Relaxed structures from a DFT study of these cases:
- tricarbonyl(trimethylenemethane)ruthenium adsorbed on a full inhibitor layer of tris(dimethylamino)(methyl)silane (bound by SiMe(NMe2)3 + H* → SiC5H15N2* + C2H7N; 0.7 per nm²) on methylated amorphous SiO2 (a model of SiOCH), with 2.8 Si-CH3 and 1.4 OH per nm²
- the reaction O-H* + Ru(tmm)(CO)3 → O-Ru(CO)3(tmm·H)* (Ru(tmm)(CO)3 = tricarbonyl(trimethylenemethane)ruthenium) at a full inhibitor layer of tris(dimethylamino)(methyl)silane (bound by SiMe(NMe2)3 + H* → SiC5H15N2* + C2H7N; 0.7 per nm²) on methylated amorphous SiO2 (a model of SiOCH), with 2.8 Si-CH3 and 1.4 OH per nm²
- the reaction Ru(tmm)(CO)3 → Ru(tmm)(CO)2* + CO (Ru(tmm)(CO)3 = tricarbonyl(trimethylenemethane)ruthenium) at a full inhibitor layer of tris(dimethylamino)(methyl)silane (bound by SiMe(NMe2)3 + H* → SiC5H15N2* + C2H7N; 0.7 per nm²) on methylated amorphous SiO2 (a model of SiOCH), with 2.8 Si-CH3 and 1.4 OH per nm²
- the reaction [C5H15N2Si]* + Ru(tmm)(CO)3 → [C5H15N2Si]Ru(tmm)(CO)2* + CO (Ru(tmm)(CO)3 = tricarbonyl(trimethylenemethane)ruthenium) at a full inhibitor layer of tris(dimethylamino)(methyl)silane (bound by SiMe(NMe2)3 + H* → SiC5H15N2* + C2H7N; 0.7 per nm²) on methylated amorphous SiO2 (a model of SiOCH), with 2.8 Si-CH3 and 1.4 OH per nm²

They can include metastable forms and reference structures, such as a clean host or a free molecule. Learned potentials proposed many of the starting structures, and made any amorphous part.

A slab (C16H40N2O59RuSi30), relaxed in r2SCAN+rVV10 with the first 34 atoms held:
148
Lattice="12.0481 0 0 -0.1842 12.0409 0 0 0 30" pbc="T T F"
H 6.495 8.504 6
H 1.397 2.37 6.221
H 5.891 4.253 6.189
H 11.44 11.547 6.235
O 0.269 11.591 6.618
O 0.771 2.226 6.933
O 8.161 3.645 7.092
H 10.633 4.226 7.212
Si 6.606 3.958 7.436
Si 6.571 8.685 7.449
Si 0.771 0.764 7.654
O 7.192 10.182 7.744
H 2.94 4.14 7.884
Si 9.444 3.98 8.027
O 5.941 2.668 8.148
O 7.549 7.546 8.092
O 5.076 8.57 8.086
O 2.237 0.405 8.21
O 6.488 5.182 8.481
O 9.145 0.083 8.704
O 11.695 0.874 8.784
O 9.067 5.368 8.81
O 3.884 10.753 8.875
O 9.703 2.679 8.951
Si 7.654 6.183 8.968
Si 7.948 10.878 9.001
Si 3.326 0.06 9.346
Si 10.2 1.178 9.301
Si 4.285 9.267 9.312
O 8.806 9.659 9.647
O 2.968 8.441 9.835
O 6.863 11.426 10.101
O 5.329 9.28 10.562
O 2.308 11.819 10.685
Si 3.016 4.291 9.325
O 3.048 5.888 9.436
O 4.474 1.158 9.657
Si 5.363 2.509 9.666
O 4.375 3.733 9.996
O 1.79 3.603 10.137
O 7.319 6.443 10.529
Si 2.869 7.012 10.549
O 6.529 2.617 10.802
O 10.328 1.096 10.905
O 1.409 6.773 11.215
Si 9.203 9.48 11.216
O 11.691 3.296 11.52
O 10.678 10.018 11.528
Si 1.264 3.313 11.644
O 4.141 7.02 11.567
O 9.022 7.964 11.71
Si 7.088 11.463 11.717
Si 10.442 2.355 11.918
O 9.009 3.163 11.869
Si 4.97 8.392 11.91
Si 7.557 2.403 12.036
Si 7.681 7.09 11.962
Si 2.001 0.275 12.139
O 7.932 0.842 12.063
O 8.167 10.343 12.096
O 1.882 1.906 12.192
O 0.361 11.715 12.42
O 6.407 7.959 12.513
O 1.671 4.574 12.616
Si 1.168 6.133 12.683
O 5.861 11.263 12.749
O 3.97 9.242 12.848
Si 11.384 10.569 12.874
O 8.024 6.012 13.092
O 2.797 11.647 13.245
O 11.708 6.197 13.274
O 10.749 1.845 13.403
O 7.024 2.751 13.526
O 0.069 9.261 13.495
O 1.959 7.191 13.649
H 9.09 3.893 13.779
Si 3.361 10.285 13.929
O 10.349 11.285 13.909
C 3.944 3.395 14.345
Si 1.14 8.415 14.371
Si 5.958 11.243 14.417
Si 10.294 0.756 14.513
Si 8.514 5.806 14.636
O 9.047 4.261 14.672
H 7.097 9.131 14.655
O 8.742 1.059 14.839
O 2.231 9.515 14.817
H 8.281 10.427 14.778
O 6.198 0.721 14.941
Si 7.33 1.883 14.915
Si 11.375 6.319 14.897
O 4.53 10.675 14.949
O 3.993 4.344 14.954
O 9.815 6.737 15.012
H 11.439 3.914 15.064
C 7.272 10.132 15.053
H 6.231 5.744 15.543
O 0.259 7.599 15.498
H 1.565 0.981 15.597
H 0.899 4.617 15.659
C 11.861 4.724 15.66
O 11.206 0.981 15.798
C 7.178 6.203 15.828
H 7.032 7.284 15.866
H 7.195 10.085 16.143
H 6.373 3.586 16.407
C 7.143 2.82 16.481
H 2.797 0.22 16.626
C 2.028 1.005 16.583
H 3.584 8.591 16.577
H 2.543 1.97 16.691
H 11.507 4.605 16.683
H 8.075 3.287 16.793
H 7.439 5.875 16.836
H 11.182 10.19 16.843
H 6.826 2.11 17.249
H 1.703 10.162 17.222
H 9.556 10.781 17.157
Si 11.417 0.552 17.383
C 3.393 8.06 17.5
C 10.596 10.845 17.492
N 1.034 0.839 17.624
C 1.743 5.568 17.84
H 4.12 7.309 17.785
Ru 1.252 7.373 17.768
O 2.161 4.511 18.045
C 1.597 9.582 18.131
H 11.922 3.087 18.379
N 10.554 1.507 18.506
H 10.227 3.598 18.545
C 11.557 7.176 18.468
C 2.643 8.702 18.525
H 10.643 10.429 18.5
H 9.005 0.129 18.857
C 10.972 2.85 18.855
H 0.963 10.006 18.897
C 1.611 0.906 18.953
H 8.529 1.826 18.996
O 10.534 7.036 18.978
H 2.381 0.136 19.091
H 2.077 1.884 19.13
C 9.339 1.111 19.187
C 2.26 7.813 19.599
H 0.84 0.756 19.712
H 11.102 2.953 19.941
H 2.965 7.054 19.92
H 9.489 1.071 20.274
H 1.609 8.195 20.377

A slab (C15H40N2O58RuSi30), relaxed in r2SCAN+rVV10 with the first 34 atoms held:
146
Lattice="12.0481 0 0 -0.1842 12.0409 0 0 0 30" pbc="T T F"
H 6.495 8.504 6
H 1.397 2.37 6.221
H 5.891 4.253 6.189
H 11.44 11.547 6.235
O 0.269 11.591 6.618
O 0.771 2.226 6.933
O 8.161 3.645 7.092
H 10.633 4.226 7.212
Si 6.606 3.958 7.436
Si 6.571 8.685 7.449
Si 0.771 0.764 7.654
O 7.192 10.182 7.744
H 2.94 4.14 7.884
Si 9.444 3.98 8.027
O 5.941 2.668 8.148
O 7.549 7.546 8.092
O 5.076 8.57 8.086
O 2.237 0.405 8.21
O 6.488 5.182 8.481
O 9.145 0.083 8.704
O 11.695 0.874 8.784
O 9.067 5.368 8.81
O 3.884 10.753 8.875
O 9.703 2.679 8.951
Si 7.654 6.183 8.968
Si 7.948 10.878 9.001
Si 3.326 0.06 9.346
Si 10.2 1.178 9.301
Si 4.285 9.267 9.312
O 8.806 9.659 9.647
O 2.968 8.441 9.835
O 6.863 11.426 10.101
O 5.329 9.28 10.562
O 2.308 11.819 10.685
Si 3.016 4.29 9.327
O 3.041 5.887 9.438
O 4.473 1.159 9.658
Si 5.364 2.509 9.665
O 4.378 3.735 9.994
O 1.797 3.596 10.144
O 7.318 6.445 10.527
Si 2.867 7.012 10.551
O 6.533 2.615 10.798
O 10.328 1.095 10.905
O 1.411 6.774 11.225
Si 9.205 9.482 11.216
O 11.702 3.286 11.528
O 10.679 10.021 11.529
O 4.144 7.019 11.564
Si 1.274 3.311 11.654
O 9.024 7.965 11.708
Si 7.089 11.462 11.717
Si 10.445 2.352 11.92
O 9.012 3.162 11.869
Si 4.971 8.39 11.909
Si 7.559 2.403 12.035
Si 7.683 7.091 11.96
Si 2.005 0.273 12.142
O 7.932 0.841 12.063
O 8.169 10.343 12.096
O 1.903 1.907 12.206
O 0.362 11.72 12.424
O 6.408 7.96 12.512
O 1.679 4.573 12.623
Si 1.172 6.129 12.693
O 5.861 11.258 12.747
O 3.969 9.236 12.849
Si 11.385 10.573 12.877
O 8.028 6.011 13.086
O 2.801 11.643 13.246
O 11.712 6.19 13.286
O 10.745 1.843 13.407
O 7.018 2.75 13.52
O 0.071 9.265 13.497
O 1.959 7.191 13.659
H 9.094 3.891 13.771
Si 3.363 10.279 13.93
O 10.348 11.286 13.913
Si 1.137 8.417 14.376
Si 5.959 11.238 14.415
Si 10.287 0.757 14.517
Si 8.513 5.801 14.63
O 9.05 4.257 14.664
H 7.106 9.131 14.651
O 8.734 1.06 14.84
O 2.231 9.515 14.821
H 8.285 10.429 14.783
O 6.19 0.719 14.932
Si 7.32 1.884 14.91
Si 11.372 6.32 14.906
O 4.534 10.666 14.949
O 9.81 6.736 15.014
H 11.412 3.918 15.11
C 7.276 10.131 15.053
H 6.228 5.71 15.514
O 0.252 7.605 15.503
H 1.542 0.901 15.571
H 0.886 4.612 15.678
C 11.85 4.732 15.687
O 11.193 0.984 15.805
C 7.163 6.184 15.813
H 7.001 7.263 15.848
H 7.195 10.08 16.142
H 6.29 3.52 16.418
C 2.021 0.951 16.548
C 7.118 2.814 16.477
H 2.785 0.162 16.603
H 2.543 1.914 16.62
H 3.564 8.64 16.617
H 11.505 4.635 16.715
H 8.02 3.346 16.767
H 7.415 5.859 16.823
H 11.135 10.19 16.848
H 1.659 10.184 17.249
H 9.523 10.815 17.161
H 6.87 2.086 17.253
Si 11.417 0.553 17.387
C 3.373 8.104 17.537
C 10.563 10.857 17.498
N 1.041 0.817 17.607
Ru 1.237 7.394 17.788
H 4.107 7.362 17.826
C 1.741 5.591 17.859
O 2.168 4.538 18.066
C 1.553 9.6 18.154
H 11.983 3.073 18.397
N 10.585 1.519 18.523
C 11.538 7.192 18.478
H 10.6 10.439 18.505
H 10.302 3.614 18.603
C 2.607 8.734 18.557
H 8.996 0.182 18.858
C 1.64 0.895 18.925
C 11.037 2.847 18.887
H 0.908 10.016 18.917
H 8.57 1.891 19.017
O 10.512 7.058 18.984
H 2.401 0.116 19.061
H 2.123 1.869 19.08
C 9.359 1.15 19.2
C 2.226 7.839 19.626
H 0.881 0.766 19.699
H 2.935 7.085 19.949
H 11.189 2.928 19.972
H 9.506 1.093 20.287
H 1.565 8.212 20.401

A slab (C9H34N2O56Si30), relaxed in r2SCAN+rVV10 with the first 34 atoms held:
131
Lattice="12.0481 0 0 -0.1842 12.0409 0 0 0 27.5" pbc="T T F"
H 6.495 8.504 6
H 1.397 2.37 6.221
H 5.891 4.253 6.189
H 11.44 11.547 6.235
O 0.269 11.591 6.618
O 0.771 2.226 6.933
O 8.161 3.645 7.092
H 10.633 4.226 7.212
Si 6.606 3.958 7.436
Si 6.571 8.685 7.449
Si 0.771 0.764 7.654
O 7.192 10.182 7.743
H 2.94 4.14 7.884
Si 9.444 3.98 8.027
O 5.941 2.668 8.148
O 7.549 7.546 8.092
O 5.076 8.57 8.086
O 2.237 0.405 8.21
O 6.488 5.182 8.481
O 9.145 0.083 8.704
O 11.695 0.874 8.784
O 9.067 5.368 8.81
O 3.884 10.753 8.875
O 9.703 2.679 8.951
Si 7.654 6.183 8.968
Si 7.948 10.878 9
Si 3.326 0.06 9.347
Si 10.2 1.178 9.301
Si 4.285 9.267 9.312
O 8.806 9.659 9.647
O 2.968 8.441 9.835
O 6.863 11.426 10.101
O 5.329 9.28 10.562
O 2.308 11.819 10.685
Si 3.015 4.3 9.331
O 3.015 5.894 9.467
O 4.473 1.163 9.663
Si 5.366 2.515 9.669
O 4.382 3.744 9.99
O 1.799 3.606 10.153
O 7.308 6.464 10.517
Si 2.851 7.024 10.58
O 6.536 2.63 10.808
O 10.322 1.085 10.904
Si 9.203 9.484 11.212
O 1.408 6.793 11.288
O 11.728 3.254 11.546
O 10.68 10.036 11.476
O 4.136 7.032 11.583
Si 1.298 3.319 11.668
O 9.021 7.97 11.721
Si 7.092 11.469 11.714
Si 10.464 2.33 11.93
O 9.041 3.156 11.868
Si 4.972 8.4 11.918
Si 7.578 2.416 12.035
Si 7.679 7.09 11.953
Si 2.006 0.298 12.13
O 7.929 0.85 12.064
O 8.175 10.352 12.096
O 1.975 1.933 12.211
O 0.311 11.849 12.337
O 6.411 7.962 12.519
O 1.678 4.578 12.649
O 5.86 11.267 12.741
Si 1.15 6.127 12.751
Si 11.429 10.618 12.782
O 3.979 9.247 12.868
O 8.009 5.959 13.034
O 11.687 6.142 13.347
O 0.279 9.372 13.281
O 2.735 11.616 13.258
O 10.751 1.818 13.422
O 7.07 2.768 13.536
O 1.921 7.176 13.743
H 9.235 3.877 13.77
O 10.39 11.244 13.876
Si 3.355 10.28 13.952
Si 1.128 8.488 14.342
Si 5.959 11.254 14.407
Si 10.308 0.699 14.507
O 9.175 4.279 14.646
Si 8.5 5.768 14.576
H 7.037 9.123 14.749
H 8.268 10.376 14.686
O 8.757 1.01 14.833
O 6.205 0.738 14.921
H 1.299 1.766 14.864
Si 7.365 1.868 14.904
Si 11.296 6.494 14.929
O 2.266 9.499 14.878
O 4.527 10.716 14.948
O 9.704 6.81 14.961
C 7.272 10.145 15.051
H 6.231 5.438 15.432
O 0.046 7.873 15.375
H 2.19 3.157 15.476
H 2.872 1.532 15.658
C 1.934 2.109 15.681
H 11.561 4.164 15.698
C 7.09 6.045 15.72
H 6.789 7.094 15.67
O 11.188 0.862 15.816
C 11.866 5.15 16.046
H 0.91 5.171 16.108
H 7.275 10.189 16.143
C 7.203 2.772 16.492
H 6.263 3.322 16.538
H 1.044 10.842 16.621
H 8.027 3.449 16.689
H 7.345 5.823 16.756
N 1.236 1.991 16.946
H 11.483 5.294 17.058
Si 0.003 0.826 17.21
H 7.176 2.013 17.278
H 10.5 3.061 17.546
H 11.647 10.409 17.531
C 0.417 11.131 17.467
H 2.2 3.593 17.906
C 1.999 2.523 18.054
H 2.972 2.021 18.174
H 1.031 11.033 18.364
N 11.087 1.309 18.532
C 10.462 2.616 18.541
H 9.409 2.539 18.838
H 1.441 2.412 18.986
H 10.956 3.306 19.241
H 11.225 11.658 19.725
C 10.942 0.599 19.781
H 9.883 0.455 20.031
H 11.403 1.147 20.616

A slab (C16H40N2O59RuSi30), relaxed in r2SCAN+rVV10 with the first 34 atoms held:
148
Lattice="12.0481 0 0 -0.1842 12.0409 0 0 0 30" pbc="T T F"
H 6.495 8.504 6
H 1.397 2.37 6.221
H 5.891 4.253 6.189
H 11.44 11.547 6.235
O 0.269 11.591 6.618
O 0.771 2.226 6.933
O 8.161 3.645 7.092
H 10.633 4.226 7.212
Si 6.606 3.958 7.436
Si 6.571 8.685 7.449
Si 0.771 0.764 7.654
O 7.192 10.182 7.744
H 2.94 4.14 7.884
Si 9.444 3.98 8.027
O 5.941 2.668 8.148
O 7.549 7.546 8.092
O 5.076 8.57 8.086
O 2.237 0.405 8.21
O 6.488 5.182 8.481
O 9.145 0.083 8.704
O 11.695 0.874 8.784
O 9.067 5.368 8.81
O 3.884 10.753 8.875
O 9.703 2.679 8.951
Si 7.654 6.183 8.968
Si 7.948 10.878 9.001
Si 3.326 0.06 9.346
Si 10.2 1.178 9.301
Si 4.285 9.267 9.312
O 8.806 9.659 9.647
O 2.968 8.441 9.835
O 6.863 11.426 10.101
O 5.329 9.28 10.562
O 2.308 11.819 10.685
Si 3.015 4.299 9.33
O 3.012 5.894 9.462
O 4.472 1.164 9.661
Si 5.366 2.514 9.67
O 4.383 3.745 9.991
O 1.8 3.604 10.15
O 7.305 6.464 10.515
Si 2.848 7.022 10.576
O 6.535 2.625 10.81
O 10.323 1.089 10.905
Si 9.198 9.483 11.216
O 1.405 6.787 11.283
O 11.721 3.261 11.537
O 10.669 10.045 11.494
O 4.138 7.024 11.575
Si 1.291 3.317 11.663
O 9.019 7.967 11.72
Si 7.09 11.469 11.715
Si 10.462 2.334 11.932
O 9.037 3.157 11.87
Si 4.971 8.393 11.912
Si 7.578 2.413 12.038
Si 7.674 7.09 11.951
Si 2.005 0.297 12.129
O 7.934 0.847 12.066
O 8.167 10.347 12.099
O 1.961 1.932 12.209
O 0.31 11.851 12.339
O 6.41 7.965 12.515
O 1.671 4.575 12.646
Si 1.145 6.125 12.749
O 5.859 11.272 12.743
Si 11.426 10.628 12.796
O 3.975 9.239 12.856
O 7.984 5.956 13.033
O 2.743 11.608 13.245
O 11.683 6.137 13.348
O 0.28 9.382 13.286
O 10.758 1.834 13.427
O 7.07 2.762 13.537
O 1.92 7.175 13.732
H 9.215 3.908 13.782
Si 3.362 10.272 13.941
O 10.405 11.265 13.905
O 3.947 2.912 14.204
Si 1.132 8.487 14.336
Si 5.968 11.25 14.408
Si 10.321 0.727 14.526
Si 8.477 5.8 14.581
C 4.035 3.941 14.652
O 9.148 4.307 14.66
H 7.091 9.128 14.695
H 8.285 10.417 14.752
O 6.217 0.731 14.931
O 8.771 1.038 14.856
Si 7.363 1.877 14.917
Si 11.271 6.518 14.919
O 9.684 6.856 14.916
O 2.277 9.489 14.871
O 4.533 10.707 14.938
C 7.279 10.141 15.054
H 1.678 0.846 15.2
O 0.046 7.878 15.364
H 6.22 5.507 15.505
H 11.409 4.219 15.746
H 6.81 7.156 15.702
O 11.219 0.921 15.834
C 7.098 6.104 15.751
C 2.146 0.498 16.129
H 3.172 0.868 16.145
H 0.821 5.157 16.133
C 11.779 5.188 16.073
H 7.222 10.136 16.146
H 1.988 11.453 16.144
H 0.998 2.778 16.216
H 11.04 10.191 16.399
C 7.163 2.808 16.481
H 6.233 3.38 16.481
H 7.988 3.479 16.693
H 7.386 5.892 16.782
H 11.403 5.383 17.08
C 1.395 2.478 17.19
H 0.558 10.134 17.211
Si 11.771 0.355 17.29
N 1.402 1.002 17.297
H 7.086 2.072 17.285
H 2.414 2.853 17.291
C 11.599 10.547 17.268
H 10.363 2.782 17.389
H 4.104 11.267 17.351
H 4.528 1.676 17.706
H 0.79 2.919 17.98
H 11.133 10.116 18.153
C 10.245 2.382 18.396
C 3.93 11.17 18.416
N 10.764 1.027 18.479
H 9.178 2.388 18.64
C 4.354 1.517 18.765
H 3.936 10.159 18.807
H 10.749 3.055 19.104
Ru 2.44 0.417 19.237
C 4.5 0.193 19.283
H 4.569 2.359 19.413
C 10.465 0.412 19.762
H 10.642 11.429 19.804
H 9.38 0.399 19.925
C 1.246 11.014 19.861
C 1.564 1.733 20.25
O 0.763 10.08 20.343
C 4.064 0.043 20.645
H 10.922 0.965 20.591
O 1.087 2.525 20.939
H 3.876 11.092 21.08
H 4.241 0.856 21.338

A slab (C15H40N2O58RuSi30), relaxed in r2SCAN+rVV10 with the first 34 atoms held:
146
Lattice="12.0481 0 0 -0.1842 12.0409 0 0 0 30" pbc="T T F"
H 6.495 8.504 6
H 1.397 2.37 6.221
H 5.891 4.253 6.189
H 11.44 11.547 6.235
O 0.269 11.591 6.618
O 0.771 2.226 6.933
O 8.161 3.645 7.092
H 10.633 4.226 7.212
Si 6.606 3.958 7.436
Si 6.571 8.685 7.449
Si 0.771 0.764 7.654
O 7.192 10.182 7.744
H 2.94 4.14 7.884
Si 9.444 3.98 8.027
O 5.941 2.668 8.148
O 7.549 7.546 8.092
O 5.076 8.57 8.086
O 2.237 0.405 8.21
O 6.488 5.182 8.481
O 9.145 0.083 8.704
O 11.695 0.874 8.784
O 9.067 5.368 8.81
O 3.884 10.753 8.875
O 9.703 2.679 8.951
Si 7.654 6.183 8.968
Si 7.948 10.878 9.001
Si 3.326 0.06 9.346
Si 10.2 1.178 9.301
Si 4.285 9.267 9.312
O 8.806 9.659 9.647
O 2.968 8.441 9.835
O 6.863 11.426 10.101
O 5.329 9.28 10.562
O 2.308 11.819 10.685
Si 3.016 4.298 9.331
O 3.008 5.893 9.462
O 4.472 1.165 9.662
Si 5.367 2.515 9.669
O 4.385 3.747 9.989
O 1.806 3.599 10.156
O 7.305 6.467 10.513
Si 2.848 7.021 10.577
O 6.538 2.624 10.806
O 10.323 1.088 10.906
Si 9.199 9.485 11.216
O 1.405 6.788 11.285
O 11.73 3.251 11.543
O 10.668 10.051 11.495
O 4.138 7.024 11.574
Si 1.301 3.314 11.671
O 9.022 7.969 11.719
Si 7.089 11.469 11.715
Si 10.464 2.333 11.933
O 9.039 3.157 11.869
Si 7.677 7.09 11.949
Si 4.973 8.391 11.911
Si 7.578 2.414 12.036
Si 2.008 0.296 12.131
O 7.932 0.847 12.068
O 8.165 10.347 12.099
O 1.98 1.932 12.221
O 0.31 11.858 12.342
O 6.412 7.962 12.515
O 1.674 4.576 12.651
Si 1.143 6.123 12.749
O 5.857 11.27 12.741
Si 11.423 10.636 12.798
O 3.978 9.234 12.86
O 7.994 5.951 13.024
O 2.743 11.6 13.245
O 11.68 6.136 13.348
O 0.275 9.389 13.292
O 10.752 1.838 13.431
O 7.062 2.766 13.532
O 1.914 7.176 13.734
H 9.22 3.897 13.79
Si 3.361 10.266 13.943
O 10.398 11.273 13.903
Si 1.126 8.487 14.337
Si 5.964 11.251 14.407
Si 10.31 0.733 14.529
Si 8.474 5.793 14.574
O 9.142 4.3 14.664
H 7.099 9.136 14.682
H 8.284 10.43 14.758
O 6.205 0.734 14.923
O 8.76 1.045 14.857
Si 7.35 1.882 14.913
Si 11.267 6.514 14.92
O 9.678 6.848 14.922
O 2.275 9.484 14.873
O 4.532 10.705 14.939
C 7.278 10.146 15.053
H 1.652 0.825 15.22
H 6.202 5.499 15.43
O 0.038 7.877 15.363
H 11.41 4.213 15.741
C 7.07 6.094 15.716
H 6.785 7.147 15.666
O 11.206 0.924 15.839
C 2.122 0.476 16.147
H 0.818 5.152 16.137
C 11.776 5.183 16.072
H 7.216 10.129 16.145
H 3.149 0.841 16.164
H 1.959 11.431 16.16
H 0.996 2.77 16.25
H 11.021 10.193 16.385
C 7.134 2.81 16.477
H 6.196 3.366 16.467
H 7.949 3.491 16.696
H 7.321 5.87 16.753
H 11.394 5.373 17.078
C 1.388 2.458 17.222
Si 11.742 0.351 17.298
N 1.38 0.981 17.318
H 7.062 2.072 17.28
H 2.411 2.821 17.327
H 0.508 10.119 17.253
C 11.552 10.543 17.273
H 10.368 2.796 17.388
H 4.038 11.176 17.385
H 4.527 1.577 17.742
H 0.785 2.897 18.014
H 11.049 10.118 18.141
C 10.232 2.395 18.393
C 3.856 11.083 18.448
N 10.732 1.034 18.479
H 9.161 2.413 18.623
C 4.341 1.422 18.8
H 3.836 10.072 18.839
H 10.734 3.059 19.11
C 4.451 0.095 19.318
Ru 2.397 0.369 19.262
H 4.572 2.258 19.45
C 10.41 0.419 19.756
H 10.566 11.429 19.797
H 9.324 0.426 19.908
C 1.168 10.99 19.887
C 1.532 1.702 20.263
O 0.664 10.07 20.371
H 10.871 0.959 20.592
C 3.822 11.997 20.678
O 1.053 2.503 20.942
H 3.792 11.005 21.114
H 4.2 0.764 21.372
